Relaxed point defects in BaSr3Sn4O12 (Pm)

Each is one defect in a periodic cell, named by the atoms that it adds and removes. Nearby atoms may have rearranged, and its site needn't be the most stable one. Unless it was free, the lattice is the bulk crystal's, which may come from another functional.

O in place of one Sr atom (Ba4O49Sn16Sr11, charge -3, atomic moments summing to 0.9 μB), loosely relaxed in r2SCAN:
80
Lattice="-5.7654 -8.1248 5.7398 5.7654 -8.1248 -5.7398 0.0062 0 11.514" pbc="T T T"
O 5.499 -8.129 -2.863
Sr 2.922 -8.165 -2.762
O 4.031 -6.216 -1.678
O 2.591 -12.189 0.031
Sn 2.859 -10.171 0.037
O 3.088 -8.147 -0.031
Sn 2.909 -6.073 -0.011
O 2.53 -4.065 0.005
Ba 0.026 -8.144 0.08
O -1.292 -13.925 1.317
O -1.292 -10.453 1.316
O 1.6 -9.787 1.589
O 1.595 -6.267 1.591
O 0.785 -12.189 2.174
Sn 0.021 -14.041 2.936
Sr -2.847 -12.189 2.885
Sn 0.022 -10.337 2.935
O -0.267 -8.125 2.877
O 5.408 -8.118 2.928
Sn 0 -6.095 2.872
O 0.303 -4.064 2.87
Sn 0 -2.033 2.872
Sr -2.843 -8.089 2.978
Sr 2.831 -8.081 2.962
O -0.443 -12.189 3.863
O -1.735 -10.038 4.061
O -1.568 -5.835 4.203
O -1.568 -2.293 4.202
O 1.451 -9.893 4.318
O 1.329 -6.196 4.453
O 1.329 -1.933 4.454
Sr -0.043 -4.064 5.625
Sn -2.855 -10.181 5.728
O -2.676 -8.107 5.709
O 3.125 -8.114 5.684
Ba 0.004 -16.202 5.772
Sn 2.848 -10.19 5.755
Ba 0.004 -8.176 5.772
Ba -5.739 -8.11 5.82
Sn -2.906 -6.083 5.778
Sn 2.889 -6.064 5.804
O 2.747 -12.189 5.883
O 2.475 -4.064 5.963
O -1.287 -5.82 7.063
O -1.287 -2.308 7.063
O -1.425 -14.077 7.164
O -1.42 -10.308 7.158
O -4.168 -9.986 7.332
O -4.165 -6.467 7.33
O 1.609 -9.884 7.36
O 1.62 -6.402 7.392
Sr -2.863 -12.19 8.464
Sr 2.873 -12.189 8.543
Sn -0.004 -14.188 8.594
Sn -0.003 -10.191 8.593
Sn 0.021 -6.104 8.639
Sr -2.703 -4.064 8.566
O 0.325 -4.064 8.619
Sn 0.021 -2.024 8.639
O 0.346 -12.19 8.742
Sr -2.935 -8.172 8.703
O -0.358 -8.136 8.666
O -1.566 -13.907 9.975
O -1.566 -10.47 9.973
O -1.532 -5.829 9.964
O -1.531 -2.3 9.964
O -4.317 -6.357 10.061
O 1.35 -10.012 10.151
O 1.28 -6.214 10.237
O 1.28 -1.915 10.238
Sr -0.021 -12.189 11.346
O -2.641 -8.14 11.424
Sr -0.057 -4.064 11.425
Sn -2.876 -10.19 11.544
Sn -2.918 -6.063 11.496
O -1.333 -5.895 12.842
O -1.332 -2.233 12.842
O -4.145 -9.853 13.132
O -4.157 -6.369 13.101
O -4.416 -6.241 15.892

O in place of one Sn atom (Ba4O49Sn15Sr12, charge +2, atomic moments summing to 3.4 μB), loosely relaxed in r2SCAN:
80
Lattice="-5.7654 -8.1248 5.7398 5.7654 -8.1248 -5.7398 0.0062 0 11.514" pbc="T T T"
Sr 2.866 -8.203 -2.722
O 5.562 -8.069 -2.726
O 3.129 -8.139 -0.102
Sn 2.861 -10.181 -0.031
Sn 2.878 -6.098 0.004
O 2.55 -12.208 0.075
O 2.545 -4.077 0.097
O -1.32 -10.488 1.334
O -1.204 -5.646 1.348
O 1.561 -9.98 1.537
O 1.676 -6.38 1.645
O 0.16 -4.101 2.596
Sr 2.876 -12.156 2.742
Sn -0.094 -14.175 2.768
Sn 0 -10.19 2.848
O -0.386 -8.135 2.827
Sr 2.793 -4.036 2.753
Sn -0.015 -2.038 2.821
Sr 2.879 -8.206 2.855
O 5.457 -8.101 2.884
Sn 0.052 -6.138 2.889
O 0.38 -12.236 3.026
Sr -2.917 -8.203 2.964
O -1.574 -13.956 4.144
O -1.589 -2.283 4.134
O -1.55 -10.389 4.205
O -1.501 -5.849 4.241
O 1.388 -9.928 4.318
O 1.273 -2.226 4.375
O 1.303 -6.103 4.453
O 1.366 -14.094 4.951
O 3.17 -8.061 5.482
O -2.706 -8.119 5.632
Sr -0.103 -12.112 5.67
Sn 2.918 -10.041 5.693
Ba -5.689 -8.116 5.743
Sn -2.894 -6.084 5.731
Sn 2.885 -6.061 5.74
Sr -0.052 -4.064 5.67
Sn -2.903 -10.179 5.75
Ba -0.006 -8.132 5.76
Ba 0.06 -0.084 5.773
O 2.48 -4.104 6.023
O 2.354 -11.924 6.132
O -1.248 -14 6.983
O -1.343 -2.249 7.049
O -1.344 -10.372 7.069
O -1.352 -5.887 7.123
O -4.158 -9.898 7.34
O 1.592 -9.906 7.286
O 1.684 -6.475 7.355
O -4.151 -6.305 7.406
O 0.405 -12.222 8.506
O 0.352 -4.085 8.529
Sn -0.102 -14.177 8.638
Sn -0.003 -10.212 8.605
O -0.287 -8.162 8.628
Sn 0.109 -6.116 8.568
Sn 0.008 -2.065 8.591
Sr -2.829 -8.1 8.71
O -1.611 -5.851 9.706
O -1.6 -13.816 9.92
O -1.524 -10.6 9.93
O -1.537 -2.378 9.922
O 1.338 -10.016 10.137
O 1.355 -1.938 10.141
O 1.305 -6.22 10.211
O -2.711 -8.342 11.18
Sr -0.033 -4.039 11.33
Sr 0 -12.13 11.353
Sn -2.888 -10.282 11.474
Ba -0.109 -8.109 11.518
O -3.475 -6.246 11.664
O -1.247 -13.964 12.695
O -1.284 -2.071 12.762
O -4.025 -6.377 12.96
O -4.177 -9.895 13.076
Sr -2.896 -12.138 14.324
Sr -2.823 -4.132 14.276
O -4.351 -6.242 15.751

O in place of one Sn atom (Ba4O49Sn15Sr12, charge -2), loosely relaxed in r2SCAN:
80
Lattice="-5.7654 -8.1248 5.7398 5.7654 -8.1248 -5.7398 0.0062 0 11.514" pbc="T T T"
O 5.28 -8.176 -3.011
Sr 2.888 -12.099 -2.762
Sr 2.801 -8.14 -2.66
O 4.115 -5.833 -1.616
O 1.38 -10.019 -1.365
O 1.336 -6.226 -1.33
O 3.153 -8.121 -0.071
O 2.604 -12.194 0.034
Sn 2.892 -10.16 0.03
Sn 2.872 -6.083 0.02
O 2.493 -4.085 0.191
O -1.077 -6.022 1.369
O 1.584 -9.932 1.574
O 1.785 -6.385 1.725
O 0.283 -12.208 2.749
Sn -0.067 -14.248 2.771
Sn 0.025 -2.047 2.819
Sn -0.014 -10.207 2.854
Sr 2.902 -8.246 2.919
O 5.505 -8.069 2.864
Sn 0.112 -6.082 2.902
O 0.407 -4.043 2.924
O -0.252 -8.191 2.978
O -1.545 -5.797 4.146
O 1.245 -14.37 4.205
O -1.557 -10.565 4.2
O -1.538 -2.266 4.189
O 1.353 -10.148 4.426
O 1.319 -1.895 4.405
O 1.292 -6.253 4.517
O -2.691 -8.17 5.389
Sr -0.112 -12.294 5.513
O 3.173 -8.137 5.553
Sr -0.065 -4.041 5.649
O 2.309 -12.218 5.664
Sn -2.911 -10.193 5.717
Ba -5.666 -8.148 5.708
Sn -2.857 -6.124 5.676
Sn 2.897 -10.146 5.778
Ba -0.022 -8.199 5.778
Sn 2.88 -6.09 5.755
O 2.474 -4.081 5.891
O -1.254 -5.965 6.927
O 1.453 -14.173 7.042
O -1.259 -13.938 7.01
O -1.279 -10.455 7.005
O -1.294 -2.192 7.054
O -4.185 -6.36 7.188
O 1.658 -9.889 7.371
O -4.102 -9.808 7.36
O 1.681 -6.445 7.38
O 0.371 -4.078 8.374
Sr -2.873 -12.115 8.5
Sn 0.031 -6.087 8.544
Sr 2.867 -4.04 8.53
Sn -0.063 -14.126 8.631
O 0.369 -12.155 8.644
Sn -0.009 -10.172 8.605
O -0.309 -8.163 8.629
Sn 0.021 -2.077 8.609
Sr -2.976 -4.276 8.723
Sr -2.892 -7.871 9.038
O -1.458 -5.842 9.807
O -1.597 -13.885 9.927
O -1.602 -2.368 9.909
O -1.523 -10.507 9.957
O 1.208 -2.113 10.262
Sr -0.17 -4.272 11.345
Sr 0.042 -12.129 11.441
Sn -2.89 -10.216 11.504
O -2.696 -8.254 11.484
Ba -0.115 -8.059 11.525
Ba -5.617 -8.042 11.467
O -3.14 -5.238 12.334
O -1.284 -13.94 12.713
O -1.304 -10.461 12.816
O -1.318 -2.466 12.781
O -4.122 -9.89 13.166
Sr -2.752 -7.83 14.052
O -4.353 -6.181 15.746

O in place of one Sn atom (Ba4O49Sn15Sr12, charge -4), loosely relaxed in r2SCAN:
80
Lattice="-5.7654 -8.1248 5.7398 5.7654 -8.1248 -5.7398 0.0062 0 11.514" pbc="T T T"
O 5.31 -8.141 -2.932
Sr 2.816 -8.201 -2.698
O 3.226 -8.101 -0.151
Sr 0.08 -12.087 -0.053
Sn 2.9 -10.154 -0.035
Sn 2.912 -6.071 -0.01
O 2.429 -4.075 0.093
O 2.612 -12.164 0.238
O -1.192 -2.306 1.201
O -1.089 -5.829 1.319
O 1.574 -9.832 1.497
O 1.768 -6.348 1.671
O 0.347 -12.163 2.718
Sn -0.05 -14.211 2.773
Sn 0.035 -10.178 2.813
Sr -2.708 -8.304 2.8
Sn -0.004 -2.048 2.847
Sr 2.841 -8.199 2.929
O -0.267 -8.139 2.875
Sn 0.068 -6.057 2.868
O 5.337 -8.094 3.005
O 0.436 -4.04 3.016
O -1.588 -13.854 4.141
O -1.625 -5.81 4.119
O -1.669 -2.362 4.052
O 1.289 -14.28 4.182
O -1.55 -10.439 4.154
O 4.035 -5.684 4.152
O 1.366 -9.929 4.332
O 1.255 -1.855 4.435
O 1.27 -6.312 4.482
O -2.708 -8.148 5.437
Sr 0.229 -12.314 5.602
O 2.721 -12.019 5.599
O 3.203 -8.094 5.601
Sr -0.15 -4.023 5.599
Sn -2.888 -10.2 5.728
Sn 2.927 -10.098 5.711
Sn -2.908 -6.069 5.692
Ba -5.657 -8.195 5.783
Ba -0.054 -8.201 5.772
Sn 2.852 -6.066 5.752
O 2.388 -4.088 5.931
O -1.228 -5.956 6.893
O -1.225 -2.142 6.925
O -1.241 -13.907 7.034
O -1.262 -10.51 6.978
O 1.634 -9.885 7.318
O -4.12 -6.415 7.296
O -4.065 -9.851 7.394
O 1.671 -6.468 7.361
Sr -2.88 -12.131 8.402
Sn 0.036 -6.12 8.515
O 0.31 -4.076 8.465
O 0.421 -12.196 8.578
Sn 0.019 -10.215 8.593
O -0.349 -8.207 8.574
Sr 2.837 -4.026 8.587
Sn -0.008 -2.028 8.56
Sn -0.114 -14.164 8.756
Sr -2.93 -4.303 8.81
Sr -2.916 -7.898 9.014
O -1.437 -5.954 9.794
O -1.567 -2.252 9.809
O -1.544 -10.588 9.922
O 1.395 -6.253 10.118
O 1.334 -1.991 10.14
O 1.298 -9.949 10.192
O 1.089 -14.18 10.428
Sr -0.287 -4.215 11.225
Sn -2.906 -10.254 11.462
O -2.689 -8.308 11.455
Ba -0.166 -7.97 11.514
Ba -5.479 -7.901 11.577
O -4.068 -5.868 12.372
O -1.301 -13.897 12.729
O -1.354 -10.439 12.848
O -4.153 -9.937 13.121
O -4.115 -6.545 13.654
Sr -2.807 -4.329 13.806

O in place of one Sn atom (Ba4O49Sn15Sr12, charge -6), loosely relaxed in r2SCAN:
80
Lattice="-5.7654 -8.1248 5.7398 5.7654 -8.1248 -5.7398 0.0062 0 11.514" pbc="T T T"
Sr 2.968 -8.257 -2.817
O 5.521 -8.154 -2.71
O 4.053 -5.842 -1.694
O 3.058 -8.141 -0.209
Sn 2.827 -6.088 -0.078
Sn 2.867 -10.213 -0.033
O 2.463 -4.096 0.064
O 2.651 -12.217 0.338
O -1.226 -6.252 1.421
O 1.542 -9.925 1.492
O 1.653 -6.298 1.578
O -0.596 -3.882 1.87
O 0.211 -12.246 2.507
Sn -0.081 -14.257 2.79
Sn -0.064 -10.263 2.811
Sn 0.072 -5.694 2.821
Sn 0.025 -2.221 2.837
O -0.225 -8.292 2.921
Sr 2.694 -8.165 2.864
O 5.33 -8.125 3.034
Sr 2.684 -12.362 3.075
O 0.976 -4.05 3.648
O -1.618 -5.737 4.126
O -1.62 -2.423 4.146
O -1.61 -10.59 4.154
O 1.207 -14.131 4.283
O 1.314 -10.306 4.344
O 1.275 -6.481 4.355
O -2.796 -8.162 5.288
O 3.052 -8.13 5.327
Ba -0.078 -8.261 5.62
Sr 0.269 -12.353 5.747
Sn -2.954 -10.21 5.665
Sn 2.895 -10.119 5.741
Sn -2.903 -6.102 5.682
Sn 2.785 -6.112 5.666
O 2.749 -12.081 5.839
Ba -5.708 -8.154 5.752
Sr -0.168 -4.022 5.757
O 2.45 -4.137 6.081
O -1.201 -6.109 6.807
O -1.332 -10.416 6.94
O -1.35 -14.027 6.98
O -1.279 -2.057 6.965
O 4.28 -9.686 7.15
O 1.495 -9.842 7.269
O 1.621 -6.548 7.322
O -4.139 -6.441 7.287
O -4.098 -9.867 7.353
Sr -2.699 -12.164 8.297
O 0.234 -4.112 8.345
O 0.221 -12.18 8.396
Sn -0.026 -6.186 8.478
Sn -0.048 -10.189 8.573
Sr 2.754 -4.051 8.595
Sn -0.049 -2.047 8.59
Sn -0.066 -14.222 8.652
O -0.431 -8.219 8.672
Sr -3.029 -7.929 9.056
O -1.574 -5.943 9.668
O -1.611 -2.382 9.84
O -1.639 -13.808 9.896
O -1.577 -10.606 9.924
O 1.299 -10.169 10.144
O 1.258 -6.202 10.113
O -4.502 -9.838 10.192
O 1.172 -2.155 10.219
O 1.2 -14.091 10.278
Sr -0.416 -4.37 11.151
Sr -0.008 -12.174 11.434
Sn -2.963 -10.274 11.458
O -2.679 -8.316 11.467
Ba -0.108 -8.088 11.543
Ba -5.605 -7.971 11.548
O -1.337 -14.177 12.686
O -1.378 -10.467 12.772
O -4.176 -9.908 13.163
O -4.311 -6.287 13.17
Sr -2.673 -7.907 14.007
Sr -2.915 -4.302 13.989

O in place of one Sn atom (Ba4O49Sn15Sr12, charge +3, atomic moments summing to 0.9 μB), loosely relaxed in r2SCAN:
80
Lattice="-5.7654 -8.1248 5.7398 5.7654 -8.1248 -5.7398 0.0062 0 11.514" pbc="T T T"
Sr 2.874 -8.225 -2.753
O 5.574 -8.068 -2.73
O 1.292 -6.152 -1.287
O 3.068 -8.137 -0.117
Sn 2.855 -10.189 -0.034
Sn 2.882 -6.09 0.015
O 2.56 -12.209 0.068
O 2.581 -4.073 0.115
O -1.194 -5.643 1.351
O 1.541 -10 1.524
O 1.691 -6.367 1.66
O 0.155 -4.094 2.595
Sn -0.103 -14.182 2.755
Sr 2.865 -12.143 2.75
Sn -0.009 -10.195 2.85
O -0.362 -8.137 2.829
Sr 2.777 -4.026 2.76
Sn -0.016 -2.033 2.834
Sr 2.864 -8.225 2.87
O 5.434 -8.096 2.903
Sn 0.053 -6.137 2.896
O 0.36 -12.247 3.034
Sr -2.885 -8.204 3.051
O -1.59 -2.274 4.141
O -1.552 -13.982 4.169
O -1.545 -10.377 4.215
O -1.514 -5.863 4.236
O 1.395 -9.958 4.313
O 1.25 -2.226 4.411
O 1.286 -6.083 4.466
O 1.453 -14.121 4.962
O 3.15 -8.065 5.477
Sr -0.107 -12.115 5.677
Sn 2.926 -10.056 5.69
Ba -5.714 -8.13 5.748
O -2.714 -8.117 5.679
Sn -2.91 -6.077 5.719
Sn 2.87 -6.062 5.745
Sr -0.079 -4.075 5.676
Sn -2.899 -10.182 5.753
Ba 0.013 -8.137 5.755
Ba -0.034 -0.076 5.752
O 2.371 -11.957 6.117
O 2.448 -4.114 6.067
O -1.225 -14.02 6.984
O -1.351 -10.354 7.093
O -1.371 -5.906 7.126
O -1.35 -2.221 7.053
O -4.17 -9.928 7.337
O 1.592 -9.938 7.278
O 1.692 -6.485 7.364
O -4.175 -6.288 7.374
O 0.366 -12.218 8.539
Sr -2.785 -8.089 8.548
O 0.37 -4.06 8.472
Sn 0.005 -10.195 8.603
O -0.238 -8.155 8.63
Sn 0.123 -6.099 8.564
Sn 0.015 -2.05 8.586
Sn -0.138 -14.178 8.67
O -1.616 -5.867 9.644
O -1.616 -13.766 9.943
O -1.518 -2.387 9.93
O -1.573 -10.46 9.959
O 1.325 -10.041 10.139
O 1.37 -1.934 10.13
O -2.617 -8.368 11.026
Sr 0.007 -12.119 11.378
Sr -0.01 -4.021 11.353
Sn -2.944 -10.316 11.516
Ba -0.033 -8.105 11.532
O -3.427 -6.374 11.638
O -1.265 -13.956 12.699
O -1.343 -10.466 12.847
O -1.299 -2.065 12.781
O -3.965 -6.448 12.901
O -4.178 -9.766 13.055
Sr -2.822 -4.122 14.287
Sr -2.888 -12.169 14.358
O -4.35 -6.257 15.726

O in place of one Sn atom (Ba4O49Sn15Sr12, charge +1, atomic moments summing to 2.6 μB), loosely relaxed in r2SCAN:
80
Lattice="-5.7654 -8.1248 5.7398 5.7654 -8.1248 -5.7398 0.0062 0 11.514" pbc="T T T"
Sr 2.861 -8.209 -2.717
O 5.561 -8.063 -2.709
O 3.126 -8.137 -0.099
Sn 2.851 -10.192 -0.017
Sn 2.874 -6.085 0.013
O 2.542 -12.207 0.142
O 2.468 -4.078 0.103
O -1.306 -10.534 1.329
O -1.156 -5.704 1.346
O 1.559 -9.95 1.556
O 1.714 -6.397 1.69
O 0.167 -4.099 2.599
Sr 2.792 -4.038 2.724
Sn -0.101 -14.17 2.768
O -0.413 -8.142 2.836
O 5.504 -8.068 2.842
Sn -0.008 -2.03 2.835
Sr 2.88 -12.137 2.89
Sn -0.014 -10.192 2.853
Sr 2.908 -8.237 2.902
Sn 0.056 -6.151 2.901
O 0.382 -12.241 3.023
Sr -2.931 -8.179 2.961
O -1.586 -13.961 4.14
O -1.596 -2.302 4.138
O -1.555 -10.42 4.206
O -1.536 -5.825 4.211
O 1.347 -9.907 4.331
O 1.278 -2.221 4.385
O 1.271 -6.112 4.489
O 1.334 -14.195 4.909
O 3.142 -8.065 5.525
O -2.716 -8.114 5.614
Sr 0.076 -12.084 5.687
Sn 2.878 -10.065 5.728
Ba -5.715 -8.132 5.742
Sn -2.907 -6.071 5.727
Sr -0.081 -4.059 5.665
O 2.656 -12.005 5.783
Sn -2.898 -10.191 5.75
Ba -0.025 -8.135 5.789
Sn 2.871 -6.064 5.752
Ba 0.035 -0.112 5.788
O 2.457 -4.112 6.029
O -1.238 -13.949 6.968
O -1.332 -2.241 7.042
O -1.332 -10.408 7.057
O -1.325 -5.894 7.078
O 1.576 -9.834 7.329
O -4.142 -9.885 7.358
O 1.686 -6.456 7.386
O -4.156 -6.316 7.41
O 0.448 -12.217 8.46
Sn -0.11 -14.155 8.634
Sn 0.003 -10.198 8.606
Sn 0.095 -6.116 8.583
O 0.331 -4.08 8.569
Sr 2.851 -4.025 8.608
Sn 0.025 -2.054 8.586
O -0.339 -8.158 8.658
Sr -2.857 -8.078 8.762
O -1.619 -5.875 9.677
O -1.626 -13.83 9.908
O -1.521 -10.644 9.922
O -1.514 -2.199 9.897
O 1.309 -10.021 10.176
O 1.303 -6.242 10.222
O -2.699 -8.371 11.228
Sr -0.175 -4.045 11.304
Sr 0.028 -12.151 11.352
Sn -2.877 -10.304 11.482
Ba -0.113 -8.099 11.54
O -3.481 -6.236 11.606
O -1.249 -13.956 12.689
O -1.288 -2.054 12.799
O -4.017 -6.338 12.9
O -4.164 -9.904 13.081
Sr -2.78 -4.114 14.077
O -4.388 -6.238 15.776
O -4.4 -10.034 15.88

O in place of one Sn atom (Ba4O49Sn15Sr12, charge -1, atomic moments summing to 0.9 μB), loosely relaxed in r2SCAN:
80
Lattice="-5.7654 -8.1248 5.7398 5.7654 -8.1248 -5.7398 0.0062 0 11.514" pbc="T T T"
O 5.305 -8.153 -2.96
Sr 2.791 -8.133 -2.65
O 2.545 -12.191 0.036
Sn 2.876 -10.158 0.004
O 3.186 -8.109 -0.044
Sn 2.887 -6.076 -0.001
O 2.527 -4.066 0.127
O -1.115 -5.807 1.343
O 1.617 -9.914 1.597
O 1.752 -6.315 1.683
O 0.268 -12.19 2.704
Sn -0.075 -14.223 2.771
Sn 0.016 -10.192 2.831
Sr -2.785 -8.121 2.794
Sr -2.794 -4.075 2.824
Sn 0.008 -2.035 2.832
O -0.221 -8.161 2.945
Sr 2.883 -8.167 2.872
O 5.449 -8.084 2.863
Sn 0.074 -6.059 2.89
O 0.374 -4.028 2.965
O -1.646 -13.922 4.111
O -1.568 -5.842 4.143
O -1.591 -2.278 4.149
O 1.227 -14.28 4.242
O -1.555 -10.459 4.167
O 1.295 -1.891 4.411
O 1.355 -10.278 4.475
O 1.286 -6.238 4.488
Sr -0.113 -12.231 5.464
O -2.661 -8.153 5.479
O 3.155 -8.109 5.501
Sr -0.054 -4.024 5.636
Sn -2.894 -10.174 5.739
Ba -5.677 -8.152 5.742
Sn -2.876 -6.102 5.683
Sn 2.863 -6.069 5.746
Sn 2.928 -10.089 5.754
Ba -0.004 -8.175 5.782
O 2.485 -4.066 5.899
O 2.329 -12.444 6.1
O -1.27 -5.902 6.935
O -1.177 -13.935 6.973
O -1.253 -10.484 6.996
O -1.315 -2.246 7.045
O -4.182 -6.359 7.227
O 1.69 -9.927 7.35
O -4.112 -9.838 7.361
O 1.663 -6.438 7.364
Sr -2.908 -12.096 8.491
Sn 0.021 -6.086 8.544
O 0.375 -4.07 8.456
Sn 0.005 -10.187 8.607
O -0.321 -8.168 8.585
Sr -2.944 -4.233 8.604
Sn -0.001 -2.071 8.595
Sn -0.086 -14.141 8.664
O 0.416 -12.183 8.688
Sr -2.901 -7.855 9.019
O -1.48 -5.831 9.805
O -1.649 -13.87 9.893
O -1.54 -10.507 9.934
O -1.599 -2.417 9.924
O 1.334 -9.937 10.178
O 1.351 -6.24 10.171
O 1.287 -1.996 10.188
Sr -0.107 -4.215 11.284
Sr 0.007 -12.105 11.429
Sn -2.895 -10.202 11.485
O -2.729 -8.239 11.47
Ba -5.593 -8.032 11.507
Ba -0.174 -7.993 11.527
O -3.267 -5.706 11.962
O -1.284 -13.963 12.694
O -1.287 -2.415 12.735
O -1.32 -10.395 12.824
O -4.163 -9.916 13.124
O -3.949 -6.173 13.118
Sr -2.902 -12.141 14.268
O -4.398 -6.282 15.783

O in place of one Sn atom (Ba4O49Sn15Sr12, charge -3, atomic moments summing to 0.9 μB), loosely relaxed in r2SCAN:
80
Lattice="-5.7654 -8.1248 5.7398 5.7654 -8.1248 -5.7398 0.0062 0 11.514" pbc="T T T"
O 5.31 -8.142 -2.914
Sr 2.803 -8.182 -2.689
Sr 0.077 -12.113 -0.052
O 3.196 -8.106 -0.138
Sn 2.885 -10.162 -0.017
Sn 2.901 -6.067 -0.007
O 2.437 -4.072 0.114
O 2.603 -12.175 0.22
O -1.21 -2.3 1.216
O -1.14 -5.831 1.357
O 1.578 -9.841 1.522
O 1.766 -6.347 1.68
Sn -0.064 -14.213 2.784
O 0.339 -12.175 2.751
Sn 0.028 -10.182 2.818
Sr -2.736 -8.264 2.813
Sn 0.008 -2.04 2.837
Sr 2.859 -8.204 2.928
O -0.28 -8.148 2.892
O 5.422 -8.075 2.94
Sn 0.063 -6.067 2.873
O 0.395 -4.038 2.995
O -1.608 -13.866 4.134
O -1.622 -5.812 4.131
O -1.646 -2.344 4.082
O 1.27 -14.318 4.212
O -1.553 -10.448 4.164
O 1.354 -9.977 4.357
O 1.273 -1.884 4.425
O 1.273 -6.293 4.48
O -2.703 -8.149 5.45
Sr 0.154 -12.249 5.565
O 3.194 -8.097 5.577
Sr -0.127 -4.035 5.617
O 2.695 -12.045 5.681
Sn -2.895 -10.197 5.734
Sn 2.916 -10.102 5.73
Sn -2.896 -6.078 5.704
Ba -5.666 -8.179 5.769
Ba -0.041 -8.187 5.781
Sn 2.856 -6.07 5.75
O 2.406 -4.09 5.924
O -1.236 -5.957 6.911
O -1.237 -2.141 6.944
O -1.204 -13.921 6.988
O -1.265 -10.504 6.984
O 1.643 -9.868 7.337
O -4.151 -6.399 7.284
O -4.072 -9.836 7.392
O 1.67 -6.454 7.366
Sr -2.911 -12.125 8.427
O 0.467 -12.201 8.509
Sn 0.033 -6.119 8.527
O 0.306 -4.076 8.468
Sn 0.018 -10.217 8.595
O -0.339 -8.206 8.592
Sr 2.83 -4.027 8.582
Sn -0.004 -2.043 8.573
Sn -0.109 -14.146 8.712
Sr -2.937 -4.298 8.82
Sr -2.906 -7.9 9.017
O -1.446 -5.944 9.806
O -1.577 -2.25 9.829
O -1.703 -13.823 9.885
O -1.53 -10.606 9.926
O 1.378 -6.246 10.137
O 1.325 -1.988 10.15
O 1.302 -9.984 10.194
O 1.181 -14.221 10.297
Sr -0.291 -4.231 11.261
Sn -2.894 -10.255 11.472
O -2.708 -8.304 11.461
Ba -5.593 -8.013 11.523
Ba -0.178 -7.978 11.519
O -3.96 -5.852 12.209
O -1.287 -13.916 12.714
O -1.343 -10.454 12.845
O -4.157 -9.937 13.12
O -4.08 -6.454 13.447
Sr -2.721 -4.174 13.98

Ba in place of one O atom (Ba5O47Sn16Sr12, charge +2), loosely relaxed in r2SCAN:
80
Lattice="-5.7654 -8.1248 5.7398 5.7654 -8.1248 -5.7398 0.0062 0 11.514" pbc="T T T"
O 4.98 -8.447 -2.961
O 1.47 -6.222 -1.433
O 3.117 -8.156 -0.207
Sn 2.875 -10.205 0.035
Sn 2.892 -6.102 -0.015
Sr 0.09 -4.063 -0.046
O 2.625 -4.063 0.131
O 2.384 -12.188 0.514
O -1.235 -13.814 1.369
O -1.236 -10.562 1.369
O 1.482 -6.397 1.502
O 1.497 -9.798 1.579
Ba 0.83 -12.188 2.695
O -0.786 -7.803 2.778
Sn -0.052 -5.951 2.839
O 0.52 -4.063 2.834
Sn -0.052 -2.175 2.839
Sn -0.183 -14.772 2.875
Sn -0.183 -9.604 2.875
Sr 2.927 -8.054 2.943
O 5.595 -8.104 2.888
O -1.385 -13.815 4.24
O -1.385 -10.559 4.24
O 1.361 -9.843 4.238
O -4.296 -10.029 4.307
O 1.356 -6.307 4.346
O -1.547 -5.596 4.266
O -1.547 -2.53 4.265
O 2.389 -12.188 5.216
O -2.648 -8.095 5.533
Sr 0.051 -4.063 5.61
Sn 2.878 -10.212 5.674
Sn -2.874 -10.149 5.725
Ba 0.024 -8.082 5.829
O 3.122 -8.147 5.752
Sn 2.9 -6.091 5.759
Sn -2.891 -6.045 5.775
O 2.583 -4.063 5.786
Ba 0.024 -0.043 5.828
Sr -0.115 -12.188 5.959
O -1.426 -14.089 7.135
O -1.426 -10.286 7.134
O -1.258 -5.886 7.077
O -1.258 -2.24 7.077
O 1.492 -10.136 7.206
O -4.284 -9.854 7.242
O -4.268 -6.453 7.319
O 1.667 -6.347 7.334
Sr -2.825 -12.188 8.542
Sn -0.027 -14.203 8.599
O 0.112 -12.188 8.55
Sr 2.804 -12.188 8.558
Sn -0.027 -10.173 8.599
O -0.17 -8.147 8.628
Sn 0.119 -6.123 8.599
Sr -2.084 -4.063 8.577
O 0.333 -4.063 8.601
Sr 2.869 -4.063 8.58
Sn 0.118 -2.003 8.599
Sr 2.605 -8.32 8.692
Sr -2.838 -8.197 8.683
O -1.54 -14.018 9.965
O -1.54 -10.358 9.965
O -4.405 -6.408 9.978
O -1.392 -5.938 9.98
O -1.392 -2.189 9.98
O 1.379 -14.193 10.109
O 1.379 -10.183 10.109
O -4.409 -9.944 10.086
Sr -0.137 -12.188 11.106
Ba 0.017 -8.076 11.446
Sn -2.887 -6.039 11.414
Ba 0.017 -0.051 11.447
Sn -2.865 -10.16 11.499
O -2.644 -8.104 11.492
O -1.428 -5.592 12.811
O -1.429 -2.534 12.811
O -4.274 -6.115 12.946
O -4.099 -9.904 13.074
Sr -3.16 -7.931 14.432
